Relaxed structures from a DFT study of Mo substituting for W at the (112)[1-10] symmetric tilt grain boundary in C11b WSi2

They can include metastable forms and reference structures, such as a clean host or a free molecule. Learned potentials proposed many of the starting structures, and made any amorphous part.

A periodic cell (MoSi54W26), relaxed in r2SCAN:
81
Lattice="9.6348 0 0 0 9.6348 0 4.8174 4.8174 11.7056" pbc="T T T"
Mo -0.001 0.002 0
W 3.21 0.003 0.001
W 6.424 0.002 0
W -0.001 3.213 0
W 3.211 3.214 0.001
W 6.423 3.214 0
W -0.001 6.427 0
W 3.211 6.425 0
W 6.422 6.425 0
Si 1.603 1.607 1.288
Si 4.816 1.609 1.29
Si 8.03 1.607 1.288
Si 1.605 4.82 1.29
Si 4.816 4.82 1.289
Si 8.028 4.82 1.29
Si 1.603 8.034 1.288
Si 4.816 8.031 1.29
Si 8.03 8.033 1.288
Si 3.21 3.213 2.613
Si 6.424 3.213 2.613
Si 9.634 3.213 2.613
Si 3.21 6.426 2.613
Si 6.424 6.426 2.613
Si 9.635 6.426 2.613
Si 3.211 9.637 2.613
Si 6.424 9.637 2.613
Si 9.635 9.637 2.613
W 4.817 1.608 3.902
W 8.029 1.608 3.902
W 11.239 1.608 3.902
W 1.605 4.82 3.902
W 4.817 4.82 3.902
W 8.028 4.82 3.902
W 4.817 8.032 3.902
W 8.029 8.032 3.902
W 11.239 8.032 3.902
Si 3.211 3.215 5.191
Si 6.422 3.215 5.191
Si 9.634 3.215 5.192
Si 3.211 6.426 5.191
Si 6.422 6.426 5.191
Si 9.634 6.426 5.192
Si 3.211 9.638 5.192
Si 6.422 9.638 5.192
Si 9.634 9.638 5.191
Si 4.817 4.819 6.515
Si 8.029 4.82 6.515
Si 11.24 4.819 6.515
Si 4.817 8.031 6.515
Si 8.029 8.031 6.515
Si 11.24 8.031 6.515
Si 4.817 11.242 6.515
Si 8.029 11.242 6.516
Si 11.24 11.242 6.515
W 3.212 3.214 7.804
W 6.422 3.215 7.804
W 9.634 3.214 7.804
W 3.212 6.425 7.804
W 6.422 6.425 7.804
W 9.634 6.426 7.804
W 3.211 9.637 7.804
W 6.423 9.637 7.804
W 9.634 9.637 7.804
Si 4.816 4.82 9.094
Si 8.027 4.82 9.093
Si 11.24 4.82 9.093
Si 4.816 8.031 9.093
Si 8.027 8.031 9.094
Si 11.241 8.031 9.094
Si 4.816 11.244 9.093
Si 8.027 11.244 9.094
Si 11.241 11.244 9.094
Si 6.421 6.424 10.418
Si 9.635 6.426 10.417
Si 12.848 6.423 10.418
Si 6.423 9.637 10.417
Si 9.635 9.637 10.417
Si 12.846 9.637 10.417
Si 9.634 12.848 10.417
Si 6.422 12.85 10.418
Si 12.848 12.85 10.418

A periodic cell (MoSi112W55), relaxed in r2SCAN with the first 20 atoms held:
168
Lattice="9.0838 0 0 4.5419 9.0292 0 0 0 28.2656" pbc="T T T"
W 1.135 0.499 0
W 5.677 0.499 0
W 5.677 5.014 0
W 10.219 5.014 0
Si 3.406 3.992 1.119
Si 7.948 3.992 1.119
Si 7.948 8.506 1.119
Si 12.49 8.506 1.119
Si 5.677 2.716 1.341
Si 10.219 2.716 1.341
Si 5.677 7.231 1.341
Si 10.219 7.231 1.341
Si 5.677 2.716 26.925
Si 10.219 2.716 26.925
Si 5.677 7.231 26.925
Si 10.219 7.231 26.925
Si 3.406 3.992 27.147
Si 7.948 3.992 27.147
Si 7.948 8.506 27.147
Si 12.49 8.506 27.147
W 3.406 1.678 2.212
W 7.948 1.678 2.212
W 3.406 6.192 2.212
W 7.948 6.192 2.212
Si 1.135 0.541 2.764
Si 5.677 0.541 2.763
Si 5.677 5.055 2.763
Si 10.219 5.055 2.763
Si 3.406 3.943 3.557
Si 7.948 3.943 3.557
Si 7.948 8.458 3.557
Si 12.49 8.458 3.557
W 5.677 2.807 4.099
W 10.219 2.807 4.099
W 5.677 7.322 4.099
W 10.219 7.322 4.099
Si 3.406 1.687 4.76
Si 7.948 1.687 4.76
Si 3.406 6.201 4.76
Si 7.948 6.201 4.76
Si 1.135 0.546 5.424
Si 5.677 0.547 5.424
Si 5.677 5.061 5.423
Si 10.219 5.061 5.423
W 3.406 3.947 6.106
W 7.948 3.947 6.106
W 7.948 8.462 6.106
W 12.489 8.462 6.106
Si 5.677 2.827 6.719
Si 10.218 2.827 6.721
Si 5.677 7.342 6.719
Si 10.218 7.342 6.719
Si 3.405 1.689 7.415
Si 7.948 1.689 7.415
Si 3.406 6.203 7.415
Si 7.947 6.203 7.415
W 1.135 0.567 8.027
W 5.676 0.568 8.028
W 5.676 5.082 8.028
W 10.218 5.083 8.03
Si 3.405 3.969 8.711
Si 7.948 3.969 8.711
Si 7.947 8.484 8.71
Si 12.489 8.484 8.71
Si 5.676 2.829 9.374
Si 10.218 2.828 9.377
Si 5.676 7.344 9.375
Si 10.218 7.344 9.374
W 3.404 1.709 10.035
W 7.949 1.709 10.035
W 3.405 6.223 10.035
W 7.948 6.223 10.034
Si 1.135 0.575 10.577
Si 5.676 0.573 10.576
Si 5.676 5.086 10.576
Si 10.218 5.087 10.575
Si 3.401 3.974 11.373
Si 7.951 3.973 11.372
Si 7.946 8.49 11.371
Si 12.49 8.49 11.371
W 5.676 2.838 11.92
Mo 10.218 2.839 11.922
W 5.676 7.352 11.922
W 10.218 7.352 11.92
Si 3.407 1.798 12.79
Si 7.945 1.798 12.79
Si 3.404 6.312 12.791
Si 7.949 6.312 12.791
Si 1.134 0.524 13.011
Si 5.676 0.524 13.014
Si 5.676 5.038 13.013
Si 10.217 5.033 13.006
W 3.409 4.018 14.132
W 7.943 4.017 14.132
W 7.946 8.53 14.133
W 12.489 8.53 14.133
Si 1.135 0.523 15.25
Si 10.219 5.036 15.247
Si 5.676 0.522 15.252
Si 5.676 5.038 15.252
Si 3.405 1.798 15.472
Si 7.947 1.798 15.473
Si 3.405 6.312 15.472
Si 7.948 6.312 15.472
W 5.676 2.836 16.344
W 10.218 2.836 16.343
W 5.676 7.352 16.344
W 10.218 7.351 16.344
Si 3.405 3.974 16.896
Si 7.946 3.974 16.895
Si 7.947 8.488 16.896
Si 12.489 8.488 16.895
Si 1.134 0.571 17.688
Si 5.676 0.571 17.689
Si 5.676 5.086 17.689
Si 10.218 5.086 17.687
W 3.405 1.708 18.231
W 7.947 1.708 18.231
W 3.405 6.222 18.231
W 7.947 6.222 18.231
Si 5.676 2.828 18.892
Si 10.218 2.828 18.891
Si 5.676 7.343 18.892
Si 10.218 7.342 18.891
Si 3.405 3.968 19.555
Si 7.947 3.968 19.555
Si 7.947 8.483 19.555
Si 12.489 8.483 19.555
W 1.135 0.567 20.238
W 5.676 0.567 20.238
W 5.676 5.082 20.238
W 10.218 5.082 20.237
Si 3.405 1.688 20.851
Si 7.947 1.688 20.851
Si 3.406 6.203 20.851
Si 7.947 6.203 20.851
Si 5.676 2.826 21.547
Si 10.218 2.826 21.546
Si 5.676 7.341 21.547
Si 10.218 7.341 21.546
W 3.406 3.947 22.16
W 7.947 3.947 22.16
W 7.947 8.462 22.16
W 12.489 8.462 22.16
Si 1.135 0.546 22.842
Si 5.677 0.546 22.842
Si 5.677 5.061 22.842
Si 10.219 5.061 22.842
Si 3.406 1.686 23.506
Si 7.948 1.686 23.506
Si 3.406 6.201 23.506
Si 7.948 6.201 23.506
W 5.677 2.807 24.167
W 10.219 2.807 24.167
W 5.677 7.322 24.167
W 10.219 7.322 24.167
Si 3.406 3.943 24.709
Si 7.948 3.943 24.709
Si 7.948 8.457 24.709
Si 12.49 8.457 24.709
Si 1.135 0.541 25.502
Si 5.677 0.541 25.502
Si 5.677 5.055 25.502
Si 10.219 5.055 25.502
W 3.406 1.678 26.053
W 7.948 1.678 26.053
W 3.406 6.192 26.053
W 7.948 6.192 26.053

A periodic cell (MoSi112W55), relaxed in r2SCAN with the first 20 atoms held:
168
Lattice="9.0838 0 0 4.5419 9.0292 0 0 0 28.2656" pbc="T T T"
W 1.135 0.499 0
W 5.677 0.499 0
W 5.677 5.014 0
W 10.219 5.014 0
Si 3.406 3.992 1.119
Si 7.948 3.992 1.119
Si 7.948 8.506 1.119
Si 12.49 8.506 1.119
Si 5.677 2.716 1.341
Si 10.219 2.716 1.341
Si 5.677 7.231 1.341
Si 10.219 7.231 1.341
Si 5.677 2.716 26.925
Si 10.219 2.716 26.925
Si 5.677 7.231 26.925
Si 10.219 7.231 26.925
Si 3.406 3.992 27.147
Si 7.948 3.992 27.147
Si 7.948 8.506 27.147
Si 12.49 8.506 27.147
W 3.406 1.678 2.212
W 7.948 1.678 2.212
W 3.406 6.192 2.212
W 7.948 6.192 2.212
Si 1.135 0.54 2.763
Si 5.677 0.54 2.763
Si 5.677 5.055 2.763
Si 10.219 5.055 2.763
Si 3.406 3.943 3.557
Si 7.948 3.943 3.557
Si 7.948 8.458 3.557
Si 12.49 8.458 3.557
W 5.677 2.807 4.098
W 10.219 2.807 4.098
W 5.677 7.322 4.098
W 10.219 7.322 4.098
Si 3.406 1.686 4.759
Si 7.948 1.686 4.759
Si 3.406 6.201 4.759
Si 7.948 6.201 4.759
Si 1.135 0.546 5.423
Si 5.677 0.546 5.423
Si 5.677 5.061 5.423
Si 10.219 5.061 5.423
W 3.406 3.947 6.105
W 7.948 3.947 6.105
W 7.947 8.462 6.105
W 12.489 8.462 6.105
Si 5.676 2.826 6.718
Si 10.218 2.826 6.718
Si 5.676 7.341 6.718
Si 10.218 7.341 6.718
Si 3.406 1.688 7.414
Si 7.947 1.688 7.414
Si 3.406 6.202 7.414
Si 7.947 6.203 7.414
W 1.134 0.567 8.027
W 5.677 0.567 8.027
W 5.676 5.082 8.027
W 10.218 5.082 8.027
Si 3.405 3.969 8.711
Si 7.947 3.969 8.709
Si 7.947 8.483 8.71
Si 12.489 8.483 8.71
Si 5.676 2.828 9.372
Si 10.218 2.828 9.372
Si 5.676 7.343 9.373
Si 10.218 7.343 9.373
W 3.405 1.707 10.031
W 7.947 1.708 10.033
W 3.405 6.222 10.036
W 7.947 6.223 10.033
Si 1.134 0.572 10.575
Si 5.676 0.572 10.575
Si 5.676 5.086 10.575
Si 10.218 5.086 10.575
Si 3.405 3.973 11.375
Si 7.947 3.975 11.37
Si 7.947 8.49 11.37
Si 12.489 8.489 11.371
W 5.677 2.836 11.918
W 10.216 2.836 11.918
W 5.677 7.352 11.919
W 10.217 7.352 11.919
Si 3.405 1.799 12.787
Si 7.947 1.798 12.791
Si 3.405 6.311 12.792
Si 7.947 6.312 12.791
Si 1.135 0.523 13.014
Si 5.674 0.524 13.014
Si 5.675 5.039 13.012
Si 10.219 5.038 13.012
Mo 3.405 4.016 14.133
W 7.947 4.017 14.133
W 7.946 8.53 14.132
W 12.488 8.53 14.133
Si 1.136 0.524 15.252
Si 5.675 0.524 15.252
Si 5.676 5.039 15.254
Si 10.219 5.039 15.254
Si 3.405 1.799 15.477
Si 7.947 1.798 15.474
Si 3.405 6.311 15.473
Si 7.947 6.312 15.474
W 5.677 2.836 16.347
W 10.216 2.836 16.347
W 5.677 7.352 16.346
W 10.217 7.352 16.346
Si 3.405 3.973 16.891
Si 7.947 3.974 16.896
Si 7.947 8.49 16.896
Si 12.489 8.489 16.895
Si 1.134 0.572 17.691
Si 5.677 0.572 17.691
Si 5.676 5.086 17.691
Si 10.218 5.086 17.691
W 3.405 1.707 18.235
W 7.947 1.707 18.233
W 3.405 6.222 18.23
W 7.947 6.222 18.233
Si 5.676 2.828 18.893
Si 10.218 2.828 18.893
Si 5.676 7.343 18.893
Si 10.218 7.343 18.893
Si 3.405 3.969 19.555
Si 7.947 3.969 19.556
Si 7.947 8.483 19.556
Si 12.489 8.483 19.556
W 1.134 0.567 20.239
W 5.677 0.568 20.239
W 5.676 5.082 20.239
W 10.219 5.082 20.239
Si 3.406 1.688 20.852
Si 7.948 1.688 20.852
Si 3.406 6.202 20.852
Si 7.947 6.203 20.852
Si 5.676 2.826 21.548
Si 10.218 2.826 21.547
Si 5.676 7.341 21.547
Si 10.218 7.341 21.547
W 3.406 3.947 22.161
W 7.948 3.947 22.161
W 7.948 8.462 22.161
W 12.489 8.462 22.161
Si 1.135 0.546 22.843
Si 5.677 0.546 22.843
Si 5.677 5.061 22.843
Si 10.219 5.061 22.843
Si 3.406 1.686 23.507
Si 7.948 1.686 23.506
Si 3.406 6.201 23.506
Si 7.948 6.201 23.506
W 5.677 2.807 24.167
W 10.219 2.807 24.167
W 5.677 7.322 24.167
W 10.219 7.322 24.167
Si 3.406 3.943 24.709
Si 7.948 3.943 24.709
Si 7.948 8.458 24.709
Si 12.49 8.458 24.709
Si 1.135 0.541 25.502
Si 5.677 0.541 25.502
Si 5.677 5.055 25.502
Si 10.219 5.055 25.502
W 3.406 1.678 26.054
W 7.948 1.678 26.054
W 3.406 6.192 26.054
W 7.948 6.192 26.054

A slab (MoSi112W55), relaxed in r2SCAN with the first 20 atoms held:
168
Lattice="9.0838 0 0 4.5419 9.0292 0 0 0 40.47" pbc="T T F"
Si 5.676 2.762 17.906
Si 10.218 2.762 17.906
Si 5.676 7.276 17.906
Si 10.218 7.276 17.906
Si 3.405 4.038 18.129
Si 7.947 4.038 18.129
Si 7.947 8.552 18.129
Si 12.489 8.552 18.129
W 1.134 0.542 19.252
W 5.676 0.542 19.252
W 5.676 5.057 19.252
W 10.218 5.057 19.252
Si 3.405 4.036 20.371
Si 7.947 4.036 20.371
Si 7.947 8.551 20.371
Si 12.489 8.551 20.371
Si 5.676 2.761 20.596
Si 10.218 2.761 20.596
Si 5.676 7.275 20.596
Si 10.218 7.275 20.596
Si 3.41 2.184 6.527
Si 7.935 2.184 6.527
Si 3.402 6.728 6.499
Si 7.943 6.728 6.499
W 5.673 2.812 7.378
Mo 10.214 2.817 7.366
W 5.672 7.329 7.374
W 10.214 7.325 7.374
Si 3.399 4.008 7.984
Si 7.947 4.008 7.984
Si 7.943 8.525 7.985
Si 12.486 8.525 7.985
Si 1.131 0.605 8.485
Si 5.673 0.6 8.487
Si 5.673 5.116 8.485
Si 10.215 5.114 8.489
W 3.399 1.738 9.262
W 7.947 1.738 9.262
W 3.404 6.255 9.263
W 7.942 6.255 9.263
Si 5.673 2.851 9.887
Si 10.215 2.853 9.874
Si 5.673 7.369 9.885
Si 10.215 7.367 9.884
Si 3.402 3.996 10.534
Si 7.944 3.995 10.534
Si 7.944 8.51 10.537
Si 12.486 8.51 10.537
W 1.131 0.604 11.211
W 5.673 0.604 11.21
W 5.673 5.119 11.209
W 10.215 5.119 11.205
Si 3.402 1.728 11.841
Si 7.944 1.728 11.841
Si 3.403 6.243 11.84
Si 7.944 6.243 11.84
Si 5.674 2.861 12.528
Si 10.215 2.862 12.524
Si 5.673 7.377 12.527
Si 10.215 7.376 12.528
W 3.403 3.992 13.15
W 7.945 3.992 13.15
W 7.945 8.506 13.151
W 12.486 8.506 13.151
Si 1.132 0.593 13.813
Si 5.674 0.593 13.813
Si 5.674 5.107 13.814
Si 10.216 5.107 13.813
Si 3.403 1.728 14.491
Si 7.945 1.728 14.491
Si 3.403 6.242 14.491
Si 7.945 6.242 14.491
W 10.216 2.853 15.15
W 5.674 2.853 15.15
W 5.674 7.368 15.15
W 10.216 7.367 15.15
Si 3.403 3.988 15.691
Si 7.945 3.988 15.691
Si 7.945 8.503 15.692
Si 12.487 8.503 15.692
Si 1.133 0.586 16.48
Si 5.675 0.586 16.48
Si 5.675 5.101 16.48
Si 10.217 5.101 16.48
W 3.404 1.722 17.039
W 7.946 1.722 17.039
W 3.404 6.237 17.039
W 7.946 6.237 17.039
W 3.404 1.721 21.464
W 7.946 1.721 21.464
W 3.404 6.235 21.464
W 7.946 6.235 21.464
Si 1.133 0.585 22.018
Si 5.675 0.585 22.018
Si 5.675 5.099 22.018
Si 10.217 5.099 22.018
Si 3.404 3.987 22.809
Si 7.946 3.987 22.809
Si 7.946 8.501 22.809
Si 12.488 8.501 22.809
W 5.675 2.851 23.352
W 10.216 2.851 23.352
W 5.675 7.366 23.352
W 10.216 7.366 23.352
Si 3.404 1.73 24.011
Si 7.945 1.73 24.011
Si 3.404 6.244 24.011
Si 7.945 6.244 24.011
Si 1.132 0.592 24.683
Si 5.674 0.592 24.683
Si 5.674 5.106 24.684
Si 10.216 5.106 24.684
W 3.403 3.992 25.355
W 7.945 3.992 25.355
W 7.945 8.507 25.355
W 12.487 8.507 25.355
Si 5.674 2.868 25.975
Si 10.216 2.868 25.975
Si 5.674 7.383 25.975
Si 10.216 7.383 25.975
Si 3.403 1.731 26.66
Si 7.945 1.731 26.66
Si 3.403 6.246 26.66
Si 7.945 6.246 26.66
W 1.132 0.612 27.294
W 5.674 0.612 27.294
W 5.674 5.127 27.294
W 10.216 5.127 27.294
Si 3.403 4 27.958
Si 7.945 4 27.958
Si 7.945 8.515 27.958
Si 12.486 8.515 27.958
Si 5.673 2.863 28.621
Si 10.215 2.863 28.621
Si 5.673 7.378 28.621
Si 10.215 7.378 28.621
W 3.403 1.741 29.259
W 7.944 1.741 29.259
W 3.403 6.256 29.259
W 7.944 6.256 29.259
Si 1.131 0.617 29.923
Si 5.673 0.617 29.923
Si 5.673 5.132 29.923
Si 10.215 5.132 29.923
Si 3.402 3.99 30.586
Si 7.944 3.99 30.586
Si 7.944 8.505 30.586
Si 12.486 8.505 30.586
W 5.673 2.876 31.201
W 10.215 2.876 31.201
W 5.673 7.391 31.201
W 10.215 7.391 31.201
Si 3.402 1.739 31.984
Si 7.944 1.739 31.984
Si 3.402 6.254 31.985
Si 7.944 6.254 31.985
Si 1.131 0.632 32.477
Si 5.673 0.632 32.477
Si 5.673 5.147 32.477
Si 10.215 5.147 32.477
W 3.402 3.951 33.094
W 7.944 3.951 33.094
W 7.944 8.466 33.094
W 12.486 8.466 33.094
Si 5.673 3.354 33.966
Si 10.215 3.354 33.966
Si 5.673 7.869 33.966
Si 10.214 7.869 33.966

A slab (MoSi112W55), relaxed in r2SCAN with the first 20 atoms held:
168
Lattice="9.0838 0 0 4.5419 9.0292 0 0 0 40.47" pbc="T T F"
Si 5.676 2.762 17.906
Si 10.218 2.762 17.906
Si 5.676 7.276 17.906
Si 10.218 7.276 17.906
Si 3.405 4.038 18.129
Si 7.947 4.038 18.129
Si 7.947 8.552 18.129
Si 12.489 8.552 18.129
W 1.134 0.542 19.252
W 5.676 0.542 19.252
W 5.676 5.057 19.252
W 10.218 5.057 19.252
Si 3.405 4.036 20.371
Si 7.947 4.036 20.371
Si 7.947 8.551 20.371
Si 12.489 8.551 20.371
Si 5.676 2.761 20.596
Si 10.218 2.761 20.596
Si 5.676 7.275 20.596
Si 10.218 7.275 20.596
Si 3.404 2.213 6.501
Si 7.945 2.213 6.501
Si 3.404 6.728 6.501
Si 7.946 6.728 6.501
W 5.675 2.813 7.373
W 10.216 2.813 7.373
W 5.675 7.328 7.373
W 10.216 7.328 7.373
Si 3.404 4.011 7.985
Si 7.946 4.011 7.985
Si 7.946 8.525 7.985
Si 12.488 8.525 7.985
Si 1.133 0.601 8.484
Si 5.675 0.601 8.484
Si 5.675 5.115 8.484
Si 10.217 5.115 8.484
W 3.404 1.74 9.261
W 7.946 1.74 9.261
W 3.404 6.254 9.261
W 7.946 6.255 9.261
Si 5.675 2.853 9.884
Si 10.217 2.853 9.884
Si 5.675 7.367 9.884
Si 10.217 7.367 9.884
Si 3.404 3.996 10.536
Si 7.946 3.996 10.536
Si 7.946 8.511 10.536
Si 12.488 8.511 10.536
W 1.133 0.605 11.209
W 5.675 0.605 11.209
W 5.675 5.119 11.209
W 10.217 5.119 11.209
Si 3.404 1.729 11.84
Si 7.946 1.729 11.84
Si 3.404 6.243 11.84
Si 7.946 6.243 11.84
Si 5.675 2.862 12.527
Si 10.217 2.862 12.527
Si 5.675 7.376 12.527
Si 10.217 7.376 12.527
W 3.404 3.992 13.15
W 7.946 3.992 13.15
W 7.946 8.507 13.15
W 12.488 8.507 13.15
Si 1.133 0.593 13.814
Si 5.675 0.593 13.814
Si 5.675 5.108 13.813
Si 10.217 5.108 13.813
Si 3.404 1.728 14.491
Si 7.946 1.728 14.491
Si 3.404 6.243 14.491
Si 7.946 6.243 14.491
W 5.675 7.368 15.15
W 10.217 7.368 15.15
W 5.675 2.853 15.15
W 10.217 2.853 15.15
Si 3.404 3.989 15.692
Si 7.946 3.989 15.692
Si 7.946 8.503 15.692
Si 12.488 8.503 15.692
Si 1.134 0.586 16.48
Si 5.676 0.586 16.48
Si 5.676 5.101 16.48
Si 10.218 5.101 16.48
W 3.405 1.722 17.039
W 7.947 1.722 17.039
W 3.405 6.237 17.039
W 7.947 6.237 17.039
W 3.405 1.721 21.464
W 7.947 1.721 21.464
W 3.405 6.236 21.464
W 7.947 6.236 21.464
Si 1.134 0.585 22.018
Si 5.676 0.585 22.018
Si 5.676 5.099 22.018
Si 10.218 5.099 22.018
Si 3.405 3.987 22.809
Si 7.947 3.987 22.809
Si 7.946 8.502 22.809
Si 12.489 8.502 22.809
W 5.676 2.852 23.352
W 10.217 2.852 23.352
W 5.676 7.366 23.352
W 10.217 7.366 23.352
Si 3.405 1.73 24.01
Si 7.946 1.73 24.011
Si 3.405 6.245 24.01
Si 7.947 6.245 24.01
Si 1.133 0.592 24.684
Si 5.675 0.592 24.683
Si 5.675 5.107 24.683
Si 10.217 5.106 24.683
W 3.404 3.993 25.354
W 7.946 3.993 25.354
W 7.946 8.507 25.354
W 12.488 8.507 25.354
Si 5.675 2.869 25.975
Si 10.217 2.869 25.977
Si 5.675 7.384 25.976
Si 10.217 7.384 25.975
Si 3.404 1.732 26.66
Si 7.946 1.732 26.66
Si 3.405 6.246 26.659
Si 7.945 6.246 26.659
W 1.133 0.612 27.292
W 5.675 0.613 27.292
W 5.675 5.128 27.293
W 10.217 5.128 27.293
Si 3.404 4.001 27.958
Si 7.947 4.001 27.958
Si 7.946 8.516 27.957
Si 12.488 8.516 27.957
Si 5.675 2.864 28.621
Si 10.217 2.864 28.626
Si 5.675 7.379 28.622
Si 10.217 7.378 28.62
W 3.405 1.741 29.257
W 7.946 1.741 29.257
W 3.404 6.256 29.258
W 7.947 6.256 29.258
Si 1.133 0.621 29.925
Si 5.675 0.619 29.922
Si 5.675 5.131 29.922
Si 10.217 5.132 29.919
Si 3.401 3.989 30.587
Si 7.95 3.989 30.587
Si 7.946 8.507 30.585
Si 12.489 8.507 30.585
W 5.676 2.878 31.2
Mo 10.217 2.875 31.196
W 5.676 7.391 31.201
W 10.217 7.391 31.199
Si 3.401 1.742 31.983
Si 7.95 1.742 31.983
Si 3.403 6.254 31.983
Si 7.948 6.254 31.983
Si 1.133 0.634 32.475
Si 5.675 0.634 32.474
Si 5.675 5.147 32.475
Si 10.217 5.141 32.469
W 3.405 3.953 33.095
W 7.945 3.953 33.095
W 7.947 8.466 33.092
W 12.487 8.466 33.092
Si 5.675 3.355 33.966
Si 10.217 3.354 33.964
Si 5.675 7.867 33.961
Si 10.217 7.869 33.962
